Relaxed point defects in Sr5Ga6O14 (P21/c)

Each is one defect in a periodic cell, named by the atoms that it adds and removes. Nearby atoms may have rearranged, and its site needn't be the most stable one. Unless it was free, the lattice is the bulk crystal's, which may come from another functional.

Ru in place of one Sr atom (Ga24O56RuSr19, charge +1, atomic moments summing to 2.8 μB), loosely relaxed in r2SCAN:
100
Lattice="8.1558 -8.1909 -0.0025 -8.1558 -8.1909 0.0025 -7.7157 0 -10.8826" pbc="T T T"
Sr -12.517 -10.179 -10.86
Sr 0.45 -8.194 -10.849
Sr -11.137 -6.179 -10.843
Sr -9.118 -11.619 -10.456
Sr -9.037 -3.442 -10.543
O -8.738 -5.964 -9.865
O -8.686 -14.138 -9.792
O -3.042 -11.902 -9.558
O -11.226 -11.77 -9.49
O -3.2 -8.355 -9.493
O -5.084 -6.101 -9.403
O -5.207 -14.273 -9.317
O -5.976 -8.978 -9.274
O -11.439 -8.189 -9.232
O -6.58 -3.554 -9.178
O -5.991 -0.778 -9.163
O -0.55 -9.689 -9.135
O -8.725 -9.64 -9.131
O -6.752 -11.771 -8.993
Ga -4.755 -7.766 -8.604
Ga -13.065 -7.702 -8.445
Ga -7.082 -10.065 -8.27
Ga -7.091 -1.995 -8.282
Ga -10.11 -8.883 -8.177
Ga -1.992 -8.927 -8.246
Ga -5.699 -4.845 -8.157
Ga -5.752 -13.025 -8.066
Ga -8.758 -5.979 -8.048
Ga -0.626 -5.998 -7.981
Ga -2.904 -11.837 -7.752
Ga -2.915 -3.594 -7.687
O -9.344 -7.533 -7.157
O -1.391 -7.499 -7.214
O -7.093 -5.653 -7.238
O -7.074 -13.981 -7.055
O -1.62 -12.962 -7.053
O -2.543 -10.171 -6.988
O -1.524 -4.653 -7.05
O -4.506 -12.388 -6.886
O -10.79 -10.081 -6.923
O -4.481 -4.254 -6.899
O -4.616 -7.797 -6.802
O -5.069 -15.82 -6.555
O 1 -10.291 -6.494
O -7.119 -9.946 -6.461
Sr -6.695 -7.468 -5.751
Sr -3.179 -6.253 -5.555
Sr -7.819 -12.156 -5.481
Ru 1.558 -7.027 -5.491
Sr -4.789 -1.901 -5.471
Sr -3.084 -14.325 -5.427
Sr -4.536 -10.107 -5.419
Sr -7.886 -4.207 -5.379
Sr -0.867 -9.005 -5.317
Sr -9.312 -8.95 -5.132
O -0.091 -6.439 -4.509
O -8.849 -6.433 -4.387
O -3.014 -8.554 -4.219
O -3.243 -0.444 -4.117
O -3.166 -12.178 -3.973
O -5.289 -6.189 -3.968
O 1.645 -8.687 -3.905
O 3.013 -6.188 -3.91
O -3.136 -4.194 -3.948
O -6.044 -11.565 -3.797
O -6.002 -3.337 -3.807
O -0.57 -10.742 -3.698
O -6.549 -8.804 -3.68
O -0.592 -2.549 -3.707
Ga -4.757 -12.687 -3.126
Ga -4.785 -4.57 -3.141
Ga 1.073 -10.318 -2.916
Ga -7.111 -10.368 -2.833
Ga -1.939 -3.431 -2.795
Ga -1.951 -11.524 -2.74
Ga 2.473 -7.496 -2.704
Ga -5.799 -7.434 -2.676
Ga -0.503 -6.338 -2.653
Ga -0.7 -14.517 -2.577
Ga -2.95 -8.62 -2.413
Ga 5.189 -8.73 -2.333
O -0.912 -4.696 -1.884
O -1.118 -12.876 -1.751
O -1.694 -7.426 -1.771
O 1.059 -6.795 -1.744
O -7.212 -6.712 -1.719
O -1.754 -15.719 -1.628
O -2.596 -10.258 -1.53
O 3.624 -8.16 -1.464
O -4.513 -8.058 -1.507
O -2.602 -2.211 -1.548
O -4.722 -4.593 -1.329
O 3.535 -4.561 -1.333
O 1.031 -10.358 -1.105
O 0.991 -2.236 -1.023
Sr 1.282 -12.948 -0.381
Sr 1.382 -4.804 -0.408
Sr 3.39 -10.259 -0.035
Sr -0.009 -8.213 -0.029
Sr 4.797 -6.218 -0.01

Ru in place of one Sr atom (Ga24O56RuSr19, charge +3, atomic moments summing to 2.8 μB), relaxed in r2SCAN:
100
Lattice="8.1558 -8.1909 -0.0025 -8.1558 -8.1909 0.0025 -7.7157 0 -10.8826" pbc="T T T"
Sr -7.706 -8.116 -10.858
Sr -2.887 -6.146 -10.821
Sr -12.575 -10.099 -10.694
Sr -8.992 -11.48 -10.611
Sr -9.363 -3.431 -10.402
O -8.539 -14.29 -9.847
O -8.654 -5.782 -9.798
O -11.118 -11.903 -9.633
O -3.195 -8.341 -9.502
O -4.96 -14.137 -9.37
O -5.096 -6.021 -9.397
O -5.983 -8.875 -9.25
O -14.243 -8.663 -9.329
O -11.368 -8.229 -9.294
O -3.34 -11.765 -9.194
O -6.486 -11.668 -9.121
O -8.67 -9.639 -9.143
O -0.569 -9.741 -8.978
O -6.283 -3.275 -8.941
Ga -4.738 -7.698 -8.588
Ga -12.98 -7.583 -8.594
Ga -4.995 -12.537 -8.481
Ga -7.035 -10.068 -8.274
Ga -7 -1.69 -8.289
Ga -2.031 -8.858 -8.176
Ga -10.032 -8.845 -8.187
Ga -5.535 -4.76 -8.082
Ga -0.485 -6.119 -8.039
Ga -8.617 -5.902 -7.991
Ga -2.634 -3.655 -7.831
Ga -2.755 -11.719 -7.397
O -1.096 -4.545 -7.276
O -9.227 -7.499 -7.171
O -1.511 -7.393 -7.211
O -6.981 -5.475 -7.146
O -1.467 -12.901 -6.955
O -10.635 -10.146 -7.008
O 1.172 -6.467 -6.88
O -4.173 -4.294 -6.925
O -2.473 -10.029 -6.797
O -4.593 -7.72 -6.791
O -4.682 -15.956 -6.712
O -4.415 -12.365 -6.74
O -7.047 -9.985 -6.471
O 1.259 -9.338 -6.47
Sr -6.695 -7.428 -5.774
Ru 1.914 -7.666 -5.66
Sr -2.901 -14.521 -5.494
Sr -4.666 -10.033 -5.442
Sr -3.196 -6.157 -5.416
Sr 0.55 -4.406 -5.407
Sr -4.411 -2.191 -5.401
Sr -9.1 -9.197 -5.159
Sr -7.908 -4.281 -5.153
Sr -1.077 -8.687 -5.12
O -8.774 -6.476 -4.4
O -0.862 -6.265 -4.359
O 2.696 -6.29 -4.385
O -3.091 -0.491 -4.23
O -3.261 -8.544 -4.116
O -3.062 -12.442 -4.016
O 1.5 -8.535 -3.95
O -5.412 -6.111 -3.859
O -3.322 -3.968 -3.883
O -5.916 -11.571 -3.811
O 2.078 -11.414 -3.786
O -0.654 -10.638 -3.743
O -6.627 -8.873 -3.712
O -0.518 -2.844 -3.672
Ga -4.729 -12.848 -3.386
Ga -4.913 -4.485 -3.023
Ga 0.987 -10.206 -2.901
Ga -1.968 -11.558 -2.804
Ga -7.069 -10.473 -2.839
Ga -5.897 -7.496 -2.684
Ga -2 -3.421 -2.715
Ga -0.78 -14.549 -2.597
Ga 2.361 -7.141 -2.619
Ga -0.884 -6.322 -2.558
Ga 5.056 -8.704 -2.416
Ga -3.118 -8.732 -2.333
O -1.036 -12.851 -1.827
O 0.784 -6.681 -1.798
O 3.241 -5.514 -1.804
O 3.353 -8.402 -1.736
O 6.156 -7.404 -1.683
O -7.355 -6.897 -1.714
O -2.858 -10.46 -1.598
O -1.833 -7.622 -1.601
O -1.418 -4.787 -1.599
O -2.519 -2.074 -1.501
O -4.656 -8.084 -1.446
O -4.811 -4.49 -1.214
O 0.815 -10.252 -1.107
O 1.054 -2.391 -1.026
Sr 1.196 -13.242 -0.266
Sr 1.259 -4.801 -0.325
Sr 3.16 -10.213 -0.075
Sr -3.367 -6.247 -0.131
Sr -0.276 -0.235 -0.148

Ru in place of one Sr atom (Ga24O56RuSr19, charge +4, atomic moments summing to 1.8 μB), loosely relaxed in HSE06:
100
Lattice="8.1558 -8.1909 -0.0025 -8.1558 -8.1909 0.0025 -7.7157 0 -10.8826" pbc="T T T"
Sr -12.575 -10.105 -10.769
Sr -7.684 -8.095 -10.848
Sr -9.046 -11.433 -10.702
Sr -9.356 -3.425 -10.37
O -8.662 -14.247 -9.963
O -8.668 -5.775 -9.787
O -11.134 -11.88 -9.677
O -3.181 -8.333 -9.489
O -5.106 -6.043 -9.415
O -4.973 -14.16 -9.277
O -14.206 -8.673 -9.322
O -11.331 -8.252 -9.317
O -3.307 -11.751 -9.173
O -8.654 -9.655 -9.165
O -5.975 -8.888 -9.25
O -6.445 -11.683 -9.091
O -0.515 -9.727 -8.966
O -6.298 -3.303 -8.966
Ga -4.739 -7.708 -8.594
Ga -12.912 -7.635 -8.62
Ga -4.939 -12.515 -8.474
Ga -7.028 -10.08 -8.285
Ga -6.942 -1.712 -8.287
Ga -9.994 -8.853 -8.204
Ga -2.011 -8.886 -8.201
Ga -0.867 -6.023 -8.245
Ga -5.557 -4.786 -8.115
Ga -8.618 -5.904 -7.991
Ga -2.717 -3.592 -7.885
Ga -2.719 -11.705 -7.371
O -1.491 -7.386 -7.277
O -1.19 -4.522 -7.327
O -9.241 -7.494 -7.19
O -6.977 -5.506 -7.164
O -10.659 -10.128 -7.038
O -9.591 -4.695 -6.952
O -4.194 -4.307 -6.969
O -2.431 -10.014 -6.807
O -4.605 -7.727 -6.804
O -4.608 -15.908 -6.68
O -4.37 -12.354 -6.739
O -7.09 -9.977 -6.489
O 1.489 -9.427 -6.471
O 0.957 -6.735 -6.276
Sr -6.692 -7.456 -5.789
Ru 2.108 -7.771 -5.576
Sr -2.858 -14.458 -5.474
Sr -4.655 -10.022 -5.452
Sr -3.267 -6.185 -5.372
Sr 0.372 -4.347 -5.401
Sr -4.353 -2.349 -5.366
Sr -9.151 -9.146 -5.159
Sr -1.025 -8.616 -5.154
Sr -7.873 -4.303 -5.183
O -8.765 -6.472 -4.397
O 2.86 -6.373 -4.304
O -0.982 -6.198 -4.311
O -3.159 -0.55 -4.219
O -3.204 -8.56 -4.132
O -3.103 -12.377 -4.04
O 1.586 -8.559 -4.016
O -5.999 -11.606 -3.884
O -0.634 -10.62 -3.792
O -5.409 -6.127 -3.828
O -3.333 -4.012 -3.807
O 2.079 -11.46 -3.742
O -6.609 -8.873 -3.709
O -0.57 -2.786 -3.67
Ga -4.756 -12.799 -3.423
Ga -4.92 -4.53 -2.963
Ga -1.971 -11.534 -2.868
Ga -7.086 -10.471 -2.881
Ga 0.945 -10.34 -2.862
Ga -5.902 -7.508 -2.67
Ga -2.006 -3.411 -2.682
Ga -0.749 -14.534 -2.597
Ga 2.428 -7.046 -2.534
Ga -0.897 -6.294 -2.532
Ga -3.088 -8.701 -2.353
Ga 5.06 -8.708 -2.415
O -1.018 -12.814 -1.901
O 0.792 -6.685 -1.827
O 3.21 -5.38 -1.799
O -1.964 -15.611 -1.725
O 3.416 -8.282 -1.652
O -7.344 -6.89 -1.697
O -2.824 -10.434 -1.649
O -1.829 -7.595 -1.582
O -1.369 -4.746 -1.57
O -4.632 -8.082 -1.468
O -2.557 -2.074 -1.485
O -4.846 -4.518 -1.165
O 0.828 -10.22 -1.101
O 1.065 -2.373 -1.074
Sr 1.215 -4.769 -0.33
Sr 1.187 -13.274 -0.195
Sr -0.265 -0.263 -0.179
Sr 3.171 -10.198 -0.071
Sr -3.358 -6.251 -0.118
Sr 4.749 -6.194 -0.05

Ru in place of one Sr atom (Ga24O56RuSr19, charge +3, atomic moments summing to 2.8 μB), loosely relaxed in HSE06:
100
Lattice="8.1558 -8.1909 -0.0025 -8.1558 -8.1909 0.0025 -7.7157 0 -10.8826" pbc="T T T"
Sr -7.718 -8.121 -10.872
Sr -2.885 -6.146 -10.834
Sr -12.57 -10.097 -10.702
Sr -9.01 -11.458 -10.633
Sr -9.355 -3.426 -10.415
O -8.538 -14.292 -9.822
O -8.662 -5.775 -9.786
O -11.101 -11.881 -9.628
O -3.2 -8.323 -9.49
O -4.959 -14.139 -9.353
O -5.087 -6.003 -9.384
O -5.988 -8.85 -9.264
O -14.219 -8.67 -9.322
O -11.363 -8.229 -9.285
O -3.314 -11.764 -9.203
O -6.447 -11.646 -9.126
O -8.663 -9.637 -9.147
O -0.557 -9.731 -8.993
O -6.296 -3.273 -8.918
Ga -4.744 -7.685 -8.594
Ga -12.966 -7.584 -8.591
Ga -4.968 -12.526 -8.496
Ga -7.02 -10.052 -8.29
Ga -6.994 -1.68 -8.29
Ga -10.024 -8.85 -8.192
Ga -2.026 -8.862 -8.195
Ga -5.547 -4.755 -8.075
Ga -0.519 -6.123 -8.031
Ga -8.621 -5.907 -7.988
Ga -2.644 -3.652 -7.83
Ga -2.739 -11.718 -7.406
O -9.241 -7.498 -7.18
O -1.501 -7.417 -7.218
O -6.985 -5.49 -7.151
O -1.141 -4.578 -7.248
O -10.626 -10.148 -7.019
O -9.616 -4.71 -6.959
O -4.184 -4.279 -6.933
O -4.394 -12.349 -6.766
O -2.466 -10.031 -6.826
O -4.607 -7.704 -6.802
O 1.15 -6.486 -6.821
O -4.691 -15.926 -6.711
O -7.041 -9.961 -6.495
O 1.278 -9.321 -6.482
Sr -6.675 -7.419 -5.755
Ru 1.926 -7.673 -5.649
Sr -2.902 -14.514 -5.484
Sr -4.666 -10.039 -5.454
Sr -3.204 -6.158 -5.419
Sr 0.495 -4.425 -5.381
Sr -4.383 -2.199 -5.381
Sr -9.094 -9.2 -5.17
Sr -7.908 -4.285 -5.174
Sr -1.082 -8.692 -5.126
O -8.775 -6.449 -4.384
O 2.693 -6.317 -4.366
O -0.901 -6.272 -4.335
O -3.063 -0.503 -4.217
O -3.251 -8.579 -4.117
O -3.088 -12.449 -3.998
O 1.493 -8.547 -3.955
O -3.332 -3.967 -3.862
O -5.941 -11.588 -3.829
O 2.074 -11.431 -3.79
O -0.657 -10.664 -3.759
O -5.395 -6.126 -3.842
O -6.627 -8.873 -3.694
O -0.528 -2.832 -3.668
Ga -4.753 -12.848 -3.384
Ga -4.921 -4.496 -3.019
Ga 0.974 -10.231 -2.92
Ga -1.976 -11.57 -2.816
Ga -7.07 -10.48 -2.849
Ga -5.895 -7.501 -2.674
Ga -2.003 -3.417 -2.714
Ga -0.773 -14.546 -2.585
Ga 2.355 -7.146 -2.603
Ga -0.891 -6.322 -2.546
Ga 5.075 -8.702 -2.41
Ga -3.114 -8.734 -2.34
O -1.064 -12.856 -1.82
O 0.778 -6.684 -1.794
O 3.227 -5.503 -1.803
O 3.378 -8.381 -1.74
O 6.182 -7.418 -1.675
O -7.345 -6.884 -1.712
O -2.838 -10.454 -1.613
O -1.847 -7.615 -1.6
O -1.413 -4.778 -1.607
O -4.649 -8.094 -1.455
O -2.53 -2.081 -1.507
O -4.843 -4.503 -1.216
O 0.822 -10.226 -1.135
O 1.076 -2.407 -1.043
Sr 1.262 -4.812 -0.317
Sr 1.191 -13.257 -0.241
Sr 3.155 -10.196 -0.09
Sr -3.381 -6.246 -0.14
Sr -0.241 -0.225 -0.145

Ru in place of one Sr atom (Ga24O56RuSr19, charge +2, atomic moments summing to 1.9 μB), loosely relaxed in HSE06:
100
Lattice="8.1558 -8.1909 -0.0025 -8.1558 -8.1909 0.0025 -7.7157 0 -10.8826" pbc="T T T"
Sr -7.717 -16.307 -10.855
Sr -12.525 -10.028 -10.738
Sr -8.968 -3.343 -10.5
Sr -9.109 -11.708 -10.401
O -8.627 -5.878 -9.844
O -8.691 -14.197 -9.749
O -2.968 -11.842 -9.574
O -11.26 -11.816 -9.534
O -3.273 -8.329 -9.48
O -5.097 -14.208 -9.277
O -6.005 -8.995 -9.252
O -5.162 -6.029 -9.341
O -11.364 -8.148 -9.214
O -5.964 -0.608 -9.227
O -8.722 -9.691 -9.137
O -0.542 -9.56 -9.085
O -6.792 -11.835 -8.931
O -6.599 -3.333 -8.883
Ga -4.833 -7.733 -8.603
Ga -12.977 -7.636 -8.434
Ga -7.092 -10.112 -8.255
Ga -10.046 -8.862 -8.171
Ga -2.053 -8.888 -8.245
Ga -7.073 -1.653 -8.2
Ga -5.707 -4.753 -8.072
Ga -5.783 -13.08 -8.008
Ga -8.705 -5.944 -8.035
Ga -0.6 -6.06 -7.935
Ga -2.93 -11.854 -7.772
Ga -2.85 -3.603 -7.729
O -9.221 -7.543 -7.163
O -1.556 -7.45 -7.201
O -1.653 -12.988 -7.065
O -7.101 -5.53 -7.132
O -1.444 -4.631 -7.078
O -7.023 -14.201 -7.015
O -2.556 -10.18 -7.014
O -10.729 -10.094 -6.968
O -4.528 -12.362 -6.896
O -4.408 -4.212 -6.889
O -4.687 -7.754 -6.811
O -4.901 -15.894 -6.544
O -7.103 -10.015 -6.45
O 1.056 -9.246 -6.436
Sr -6.719 -7.407 -5.715
Sr -3.277 -6.186 -5.589
Sr -3.011 -14.458 -5.462
Sr -4.638 -10.076 -5.53
Ru 1.635 -7.43 -5.485
Sr -7.714 -12.36 -5.434
Sr -4.563 -1.944 -5.374
Sr 0.098 -12.419 -5.29
Sr -1.158 -8.929 -5.266
Sr -9.166 -9.093 -5.151
O -0.072 -6.708 -4.53
O -8.802 -6.365 -4.361
O 2.748 -6.212 -4.275
O -3.239 -8.565 -4.175
O -3.065 -0.427 -4.15
O -3.103 -12.318 -3.98
O -3.225 -4.053 -3.987
O 2.077 -11.516 -3.895
O 1.844 -8.622 -3.872
O -5.311 -6.174 -3.939
O -5.952 -11.499 -3.815
O -0.604 -10.654 -3.685
O -0.525 -2.715 -3.706
O -6.692 -8.775 -3.609
Ga -4.77 -12.772 -3.359
Ga -4.845 -4.527 -3.17
Ga 1.096 -10.246 -2.962
Ga -7.091 -10.407 -2.812
Ga -1.948 -3.485 -2.8
Ga -1.961 -11.528 -2.741
Ga -5.836 -7.422 -2.661
Ga -0.543 -6.476 -2.681
Ga -0.698 -14.487 -2.554
Ga 2.565 -7.212 -2.602
Ga -3.066 -8.676 -2.387
Ga 5.245 -8.737 -2.36
O -1.056 -4.847 -1.916
O -1.708 -7.592 -1.793
O 3.313 -5.419 -1.767
O -1.126 -12.847 -1.742
O 0.983 -6.86 -1.729
O -7.213 -6.646 -1.697
O -1.742 -15.699 -1.627
O -2.792 -10.364 -1.571
O -2.498 -2.2 -1.569
O 3.655 -8.238 -1.549
O -4.571 -8.026 -1.47
O -4.71 -4.531 -1.371
O 1.059 -10.361 -1.16
O 1.093 -2.389 -1.011
Sr 1.35 -12.91 -0.357
Sr 1.358 -4.895 -0.362
Sr 3.422 -10.235 -0.073
Sr -0.008 -8.3 -0.05
Sr 4.81 -6.307 -0.008
Sr -3.346 -6.097 -0.01

Ru in place of one Sr atom (Ga24O56RuSr19, charge +1, atomic moments summing to 2.9 μB), loosely relaxed in HSE06:
100
Lattice="8.1558 -8.1909 -0.0025 -8.1558 -8.1909 0.0025 -7.7157 0 -10.8826" pbc="T T T"
Sr -12.515 -10.186 -10.864
Sr 0.442 -8.202 -10.853
Sr -11.147 -6.179 -10.837
Sr -9.114 -11.617 -10.461
Sr -9.046 -3.442 -10.549
O -8.756 -5.963 -9.852
O -8.691 -14.138 -9.773
O -3.032 -11.885 -9.56
O -11.207 -11.762 -9.493
O -3.204 -8.344 -9.474
O -5.087 -6.098 -9.391
O -5.217 -14.27 -9.287
O -5.986 -8.964 -9.268
O -11.454 -8.186 -9.211
O -6.58 -3.56 -9.165
O -6.005 -0.774 -9.158
O -0.551 -9.694 -9.142
O -8.728 -9.636 -9.135
O -6.737 -11.761 -8.983
Ga -4.762 -7.762 -8.601
Ga -13.081 -7.704 -8.44
Ga -7.087 -10.059 -8.277
Ga -1.984 -8.925 -8.252
Ga -7.094 -1.998 -8.287
Ga -10.115 -8.883 -8.184
Ga -5.753 -13.016 -8.052
Ga -5.704 -4.851 -8.149
Ga -8.761 -5.982 -8.043
Ga -0.619 -6.004 -7.971
Ga -2.896 -11.838 -7.763
Ga -2.907 -3.6 -7.697
O -9.351 -7.537 -7.169
O -1.36 -7.516 -7.219
O -7.099 -5.655 -7.233
O -1.621 -12.963 -7.06
O -1.537 -4.675 -7.051
O -7.073 -13.961 -7.027
O -2.542 -10.171 -7.007
O -4.492 -12.38 -6.901
O -10.782 -10.091 -6.939
O -4.475 -4.248 -6.92
O -4.623 -7.785 -6.806
O -5.099 -15.806 -6.555
O 1 -10.289 -6.505
O -7.123 -9.947 -6.475
Sr -6.686 -7.466 -5.74
Sr -3.189 -6.26 -5.553
Sr -7.838 -12.144 -5.485
Ru 1.548 -7.032 -5.486
Sr -4.788 -1.895 -5.465
Sr -3.084 -14.318 -5.418
Sr -4.532 -10.111 -5.424
Sr -7.885 -4.195 -5.393
Sr -0.869 -9.011 -5.318
Sr -9.316 -8.945 -5.142
O -0.074 -6.437 -4.499
O -8.846 -6.423 -4.372
O -3.004 -8.575 -4.211
O -3.224 -0.455 -4.114
O -3.179 -12.185 -3.953
O 1.649 -8.685 -3.894
O -5.275 -6.198 -3.945
O 3.003 -6.187 -3.908
O -3.142 -4.188 -3.936
O -6.054 -11.571 -3.802
O -5.999 -3.341 -3.807
O -0.564 -10.753 -3.702
O -6.538 -8.807 -3.672
O -0.593 -2.543 -3.709
Ga -4.774 -12.69 -3.124
Ga -4.785 -4.571 -3.138
Ga 1.076 -10.324 -2.924
Ga -7.109 -10.37 -2.841
Ga -1.938 -3.426 -2.801
Ga -1.948 -11.531 -2.748
Ga 2.464 -7.491 -2.701
Ga -5.794 -7.444 -2.667
Ga -0.494 -6.332 -2.651
Ga -0.695 -14.518 -2.568
Ga -2.937 -8.625 -2.41
Ga 5.196 -8.726 -2.335
O -0.919 -4.694 -1.897
O -1.118 -12.876 -1.758
O -1.679 -7.433 -1.788
O 1.06 -6.787 -1.739
O -7.208 -6.72 -1.716
O -1.752 -15.718 -1.631
O -2.596 -2.206 -1.561
O -2.588 -10.267 -1.546
O 3.629 -8.157 -1.485
O -4.5 -8.064 -1.516
O -4.733 -4.604 -1.333
O 3.514 -4.567 -1.337
O 1.042 -10.359 -1.121
O 1.005 -2.236 -1.038
Sr 1.291 -12.957 -0.371
Sr 1.379 -4.801 -0.403
Sr 3.39 -10.248 -0.037
Sr -0.009 -8.213 -0.036
Sr 4.792 -6.213 -0.012

Ru in place of one Sr atom (Ga24O56RuSr19, atomic moments summing to 1.9 μB), relaxed in HSE06:
100
Lattice="8.1558 -8.1909 -0.0025 -8.1558 -8.1909 0.0025 -7.7157 0 -10.8826" pbc="T T T"
Sr -12.517 -10.198 -10.858
Sr -11.126 -6.17 -10.865
Sr 0.449 -8.174 -10.844
Sr -9.111 -11.636 -10.457
Sr -9.039 -3.41 -10.548
O -8.732 -5.955 -9.851
O -8.725 -14.142 -9.789
O -3.015 -11.87 -9.57
O -11.207 -11.755 -9.482
O -3.209 -8.358 -9.458
O -5.187 -14.256 -9.358
O -5.084 -6.094 -9.371
O -5.999 -8.947 -9.261
O -11.423 -8.179 -9.252
O -6.559 -3.54 -9.161
O -5.983 -0.748 -9.17
O -8.727 -9.657 -9.135
O -0.538 -9.666 -9.14
O -6.712 -11.747 -9.038
Ga -4.763 -7.762 -8.586
Ga -13.044 -7.672 -8.446
Ga -7.084 -10.074 -8.278
Ga -7.074 -1.965 -8.294
Ga -10.115 -8.885 -8.196
Ga -1.98 -8.929 -8.23
Ga -5.752 -13.027 -8.1
Ga -5.7 -4.837 -8.134
Ga -8.758 -5.993 -8.043
Ga -0.621 -5.999 -7.98
Ga -2.904 -11.843 -7.769
Ga -2.911 -3.59 -7.684
O -9.303 -7.565 -7.18
O -1.384 -7.501 -7.217
O -7.104 -5.634 -7.225
O -7.078 -13.952 -7.129
O -1.655 -13 -7.07
O -1.535 -4.662 -7.058
O -2.52 -10.189 -6.998
O -4.517 -12.351 -6.937
O -10.793 -10.076 -6.941
O -4.471 -4.245 -6.907
O -4.621 -7.791 -6.792
O -4.96 -15.767 -6.604
O 0.995 -10.282 -6.517
O -7.116 -9.971 -6.475
Sr -6.692 -7.46 -5.743
Sr -7.811 -12.225 -5.472
Ru 1.584 -6.944 -5.503
Sr -3.144 -6.267 -5.538
Sr -4.834 -1.796 -5.471
Sr -3.122 -14.368 -5.419
Sr -4.509 -10.122 -5.426
Sr -7.941 -4.166 -5.416
Sr -0.765 -8.907 -5.264
Sr -9.304 -8.993 -5.158
O -0.193 -6.378 -4.467
O -8.844 -6.433 -4.384
O -2.984 -8.587 -4.204
O -3.2 -0.464 -4.111
O -3.182 -12.194 -3.945
O -5.257 -6.225 -3.95
O -3.142 -4.196 -3.934
O -6.036 -11.574 -3.784
O 1.628 -8.758 -3.808
O 3.042 -6.206 -3.843
O -6.028 -3.38 -3.824
O -0.574 -10.744 -3.703
O -6.566 -8.814 -3.677
O -0.59 -2.585 -3.71
Ga -4.791 -4.581 -3.163
Ga -4.767 -12.704 -3.096
Ga 1.073 -10.361 -2.904
Ga -1.948 -11.529 -2.754
Ga -7.115 -10.384 -2.843
Ga -1.949 -3.434 -2.79
Ga -5.801 -7.459 -2.676
Ga 2.42 -7.508 -2.689
Ga -0.703 -14.522 -2.583
Ga -0.53 -6.32 -2.649
Ga -2.937 -8.631 -2.405
Ga 5.181 -8.718 -2.33
O -1.113 -12.879 -1.771
O -1.704 -7.43 -1.753
O -0.973 -4.698 -1.838
O 1.031 -6.781 -1.72
O -7.214 -6.723 -1.732
O -1.761 -15.711 -1.629
O -2.601 -2.197 -1.56
O -2.583 -10.273 -1.54
O 3.612 -8.163 -1.473
O -4.515 -8.086 -1.526
O -4.726 -4.6 -1.355
O 3.506 -4.539 -1.304
O 1.029 -10.408 -1.098
O 0.988 -2.236 -1.038
Sr 1.302 -12.951 -0.4
Sr 1.361 -4.814 -0.382
Sr 3.38 -10.251 -0.023
Sr -0.027 -8.232 -0.039
Sr 4.778 -6.223 -0.004

Ru in place of one Sr atom (Ga24O56RuSr19, charge -1, atomic moments summing to 1 μB), relaxed in HSE06:
100
Lattice="8.1558 -8.1909 -0.0025 -8.1558 -8.1909 0.0025 -7.7157 0 -10.8826" pbc="T T T"
Sr -7.624 -8.189 -10.854
Sr -2.893 -6.128 -10.866
Sr -9.008 -11.537 -10.516
Sr -9.026 -3.405 -10.515
O -8.678 -14.09 -9.864
O -8.619 -5.925 -9.821
O -3.016 -11.793 -9.571
O -13.974 -8.981 -9.607
O -11.103 -11.842 -9.504
O -5.03 -14.223 -9.402
O -11.274 -8.216 -9.382
O -3.038 -8.212 -9.324
O -5.081 -6.078 -9.323
O -0.468 -9.679 -9.189
O -5.848 -8.945 -9.225
O -8.605 -9.631 -9.118
O -6.461 -3.475 -9.109
O -6.619 -11.722 -9.044
Ga -12.965 -7.75 -8.672
Ga -4.657 -7.725 -8.518
Ga -6.91 -1.777 -8.45
Ga -6.975 -10.068 -8.242
Ga -10.048 -8.889 -8.224
Ga -1.81 -8.935 -8.16
Ga -5.663 -13.028 -8.137
Ga -0.538 -5.962 -8.069
Ga -5.665 -4.8 -8.085
Ga -8.724 -6 -8.015
Ga -2.897 -11.817 -7.773
Ga -2.832 -3.636 -7.701
O -6.993 -13.962 -7.239
O -9.241 -7.585 -7.176
O -0.915 -7.604 -7.185
O -7.099 -5.534 -7.168
O -9.84 -4.834 -7.112
O -2.446 -10.189 -6.978
O -10.68 -10.128 -6.992
O -1.52 -4.779 -7.044
O -4.484 -12.339 -6.93
Ru 1.278 -7.819 -6.918
O -4.416 -4.205 -6.889
O -4.814 -16.014 -6.831
O -4.562 -7.698 -6.723
O 1.116 -9.921 -6.608
O -7.001 -9.911 -6.454
Sr -6.691 -7.37 -5.694
Sr -3.239 -14.482 -5.46
Sr 0.029 -12.182 -5.501
Sr -4.507 -10.115 -5.436
Sr -3.143 -6.157 -5.389
Sr -4.765 -1.842 -5.403
Sr -9.203 -9.171 -5.209
Sr 0.505 -4.544 -5.234
Sr -0.69 -8.623 -4.918
O -8.808 -6.306 -4.431
O -0.889 -6.246 -4.231
O -3.138 -0.43 -4.17
O -3.058 -8.609 -4.12
O -3.198 -12.231 -3.954
O -3.361 -3.945 -3.959
O -5.233 -6.255 -3.887
O 2.956 -6.141 -3.858
O 1.935 -11.662 -3.835
O -5.992 -11.537 -3.774
O -0.655 -10.701 -3.667
O -0.614 -2.808 -3.723
O 1.529 -8.875 -3.608
O -6.748 -8.807 -3.629
Ga -4.766 -12.718 -3.073
Ga -4.917 -4.561 -3.143
Ga -7.178 -10.455 -2.864
Ga -2.003 -11.544 -2.759
Ga 0.987 -10.449 -2.798
Ga 2.275 -7.439 -2.769
Ga -2.094 -3.387 -2.768
Ga -5.86 -7.495 -2.657
Ga -0.721 -14.457 -2.637
Ga 5.095 -8.607 -2.37
Ga -0.828 -6.279 -2.446
Ga -3.006 -8.672 -2.329
O -1.135 -12.853 -1.766
O 0.887 -6.654 -1.77
O -1.828 -15.614 -1.688
O -7.255 -6.702 -1.748
O -1.436 -4.726 -1.656
O -2.631 -2.065 -1.564
O -2.653 -10.329 -1.52
O -4.6 -8.13 -1.503
O 3.514 -8.072 -1.52
O -1.772 -7.565 -1.524
O -4.773 -4.537 -1.343
O 3.475 -4.512 -1.273
O 0.863 -2.389 -1.067
O 0.942 -10.496 -0.988
Sr 1.292 -13.028 -0.324
Sr 1.361 -4.836 -0.294
Sr -4.746 -10.331 -0.063
Sr -0.062 -0.056 -0.105
Sr 3.377 -10.241 -0.047
Sr -3.354 -6.124 -0.02
